Relaxed point defects in Fe4Ni5Al10 (I4/m)

Each is one defect in a periodic cell, named by the atoms that it adds and removes. Nearby atoms may have rearranged, and its site needn't be the most stable one. Unless it was free, the lattice is the bulk crystal's, which may come from another functional.

One Fe vacancy (Al40Fe15Ni20), relaxed in PBEsol:
75
Lattice="8.9903 0 -5.6333 0 -8.9903 -5.6333 -8.9903 0 -5.6333" pbc="T T T"
Ni 0.003 -8.984 -14.089
Fe 2.656 -8.038 -14.112
Fe -0.913 -6.326 -14.104
Al 3.621 -6.272 -12.712
Al -2.71 -5.366 -12.711
Al 0.003 -4.497 -12.673
Al -1.787 -8.11 -12.65
Al 0.874 -7.206 -12.647
Ni -6.239 -8.099 -11.267
Ni 2.748 -8.063 -11.267
Fe 5.4 -7.169 -11.267
Fe -3.593 -7.144 -11.267
Ni -0.931 -6.247 -11.267
Fe 1.833 -5.421 -11.267
Ni -4.448 -4.485 -11.267
Ni 4.496 -4.5 -11.267
Fe -1.809 -3.562 -11.267
Ni 0.932 -2.743 -11.267
Al -1.787 -8.11 -9.883
Al 7.203 -8.117 -9.888
Al -8.102 -7.176 -9.926
Al 0.874 -7.206 -9.886
Al -5.407 -6.242 -9.859
Al 0.003 -4.497 -9.86
Al -0.866 -1.782 -9.881
Al 1.786 -0.878 -9.883
Al 3.621 -6.272 -9.821
Al -2.71 -5.366 -9.822
Al 6.27 -5.371 -9.833
Al 2.721 -3.627 -9.822
Al -3.617 -2.719 -9.828
Ni -3.576 -7.239 -8.454
Ni 1.75 -5.415 -8.481
Ni 7.247 -3.572 -8.456
Ni -5.418 -1.755 -8.452
Fe -2.664 -0.926 -8.451
Ni 0.003 -8.984 -8.444
Fe 2.656 -8.038 -8.421
Ni 5.414 -7.239 -8.445
Fe -0.913 -6.326 -8.429
Ni -7.24 -5.415 -8.419
Ni -1.743 -3.572 -8.444
Fe 0.938 -2.685 -8.427
Ni 3.573 -1.755 -8.447
Al -2.721 -5.371 -7.067
Al 2.72 -3.666 -7.052
Al -6.27 -3.627 -7.077
Al -3.616 -2.721 -7.07
Al 5.373 -2.719 -7.072
Al -1.788 -8.117 -7.012
Al 0.888 -7.176 -6.974
Al 3.583 -6.242 -7.041
Al 0.017 -4.509 -7.032
Al -0.875 -1.771 -7.018
Al 8.125 -1.782 -7.019
Al -7.205 -0.878 -7.016
Al 1.79 -0.862 -7.025
Al -4.499 -0.003 -7.042
Al 4.486 -0.004 -7.047
Ni -0.962 -6.259 -5.633
Fe -1.803 -3.57 -5.633
Ni 0.913 -2.703 -5.633
Fe -5.416 -1.851 -5.633
Fe 3.553 -1.865 -5.633
Ni -2.75 -0.924 -5.633
Ni 6.241 -0.925 -5.633
Al 0.017 -4.509 -4.235
Al 2.72 -3.666 -4.215
Al -3.616 -2.721 -4.197
Al -0.875 -1.771 -4.249
Al 1.79 -0.862 -4.242
Al -4.499 -0.003 -4.224
Al 4.486 -0.004 -4.22
Fe 0.938 -2.685 -2.839
Fe -2.664 -0.926 -2.816
